Relaxed structures: Hf3Co2Ga4

One point defect at a time was put into Hf3Co2Ga4: Ga vacancy (9-fold site); Ga-on-Hf antisite. The perfect cell has 27 atoms. Its lattice was held, and the atoms relaxed.

A neutral Ga vacancy (9-fold site) in Hf3Co2Ga4 (P3), 27-atom cell, relaxed in r2SCAN:
{"group": "R3", "cell": {"a": 11.35, "c": 11.357}, "sites": [["Co", "9b", 0.0007, 0.3357, 0], ["Co", "9b", 0.0014, 0.665, 0.1663], ["Ga", "3a", 0, 0, 0.1702], ["Ga", "3a", 0, 0, 0.8285], ["Ga", "9b", 0.0753, 0.4963, 0.5005], ["Ga", "9b", 0.0773, 0.4975, 0.8324], ["Ga", "9b", 0.0787, 0.4973, 0.1672], ["Hf", "9b", 0.1883, 0.7295, 0.331], ["Hf", "9b", 0.1888, 0.7282, 0.0036], ["Hf", "9b", 0.1897, 0.7289, 0.6662]]}

A neutral Ga vacancy (9-fold site) in Hf3Co2Ga4 (P3), 27-atom cell, relaxed in PBEsol:
{"group": "R3", "cell": {"a": 11.345, "c": 11.202}, "sites": [["Co", "9b", 0.001, 0.3358, 0], ["Co", "9b", 0.001, 0.6649, 0.1665], ["Ga", "3a", 0, 0, 0.1697], ["Ga", "3a", 0, 0, 0.829], ["Ga", "9b", 0.0763, 0.497, 0.5007], ["Ga", "9b", 0.0785, 0.4985, 0.8322], ["Ga", "9b", 0.0817, 0.4991, 0.1673], ["Hf", "9b", 0.189, 0.7297, 0.3305], ["Hf", "9b", 0.1891, 0.7278, 0.0039], ["Hf", "9b", 0.1896, 0.7297, 0.6661]]}

A neutral Ga-on-Hf antisite in Hf3Co2Ga4 (P3), 27-atom cell, relaxed in r2SCAN:
27
Lattice="-6.5531 0 -3.7856 3.2765 5.6751 -3.7856 3.2765 -5.6751 -3.7856" pbc="T T T"
Co -0.008 0.006 -11.342
Ga -0.835 -1.389 -9.508
Ga 1.588 -0.071 -9.451
Ga -0.706 1.46 -9.503
Hf -1.977 -3.297 -7.601
Hf 1.436 -2.287 -7.564
Ga -2.465 -0.294 -7.585
Hf 3.853 -0.113 -7.567
Co -0.047 -0.002 -7.59
Hf 1.241 2.392 -7.571
Hf -1.845 3.405 -7.61
Ga -3.254 1.824 -5.755
Ga -0.001 -3.773 -5.656
Co -3.275 -1.847 -5.747
Ga 1.564 -0.063 -5.659
Ga -0.716 1.455 -5.677
Co -0.008 3.804 -5.673
Ga 2.518 -4.231 -5.644
Co 3.271 -1.843 -5.609
Ga -0.851 -1.351 -5.645
Ga 3.268 1.843 -5.632
Hf 1.413 -2.234 -3.759
Hf -2.73 -0.097 -3.765
Co -0.065 0.04 -3.784
Hf 1.222 2.383 -3.758
Ga -0.881 -1.35 -1.88
Ga 1.567 -0.047 -1.922

A neutral Ga-on-Hf antisite in Hf3Co2Ga4 (P3), 27-atom cell, relaxed in PBEsol:
27
Lattice="-6.5499 0 -3.7339 3.2749 5.6723 -3.7339 3.2749 -5.6723 -3.7339" pbc="T T T"
Co -0.002 0.012 -11.182
Ga -0.833 -1.402 -9.381
Ga -0.717 1.466 -9.369
Ga 1.598 -0.059 -9.315
Hf -1.979 -3.292 -7.496
Hf 1.43 -2.285 -7.467
Ga -2.494 -0.291 -7.483
Hf 3.862 -0.115 -7.456
Co -0.057 -0.005 -7.491
Hf 1.24 2.386 -7.46
Hf -1.84 3.416 -7.5
Co -3.27 -1.847 -5.651
Ga -3.254 1.827 -5.681
Ga 2.509 -4.227 -5.567
Ga 0.001 -3.773 -5.576
Co 3.27 -1.847 -5.551
Ga -0.848 -1.365 -5.57
Ga 1.572 -0.058 -5.586
Ga -0.732 1.452 -5.605
Ga 3.271 1.846 -5.551
Co -0.005 3.803 -5.595
Hf 1.418 -2.229 -3.709
Hf -2.719 -0.099 -3.721
Co -0.064 0.037 -3.735
Hf 1.213 2.377 -3.713
Ga -0.871 -1.358 -1.852
Ga 1.577 -0.039 -1.9
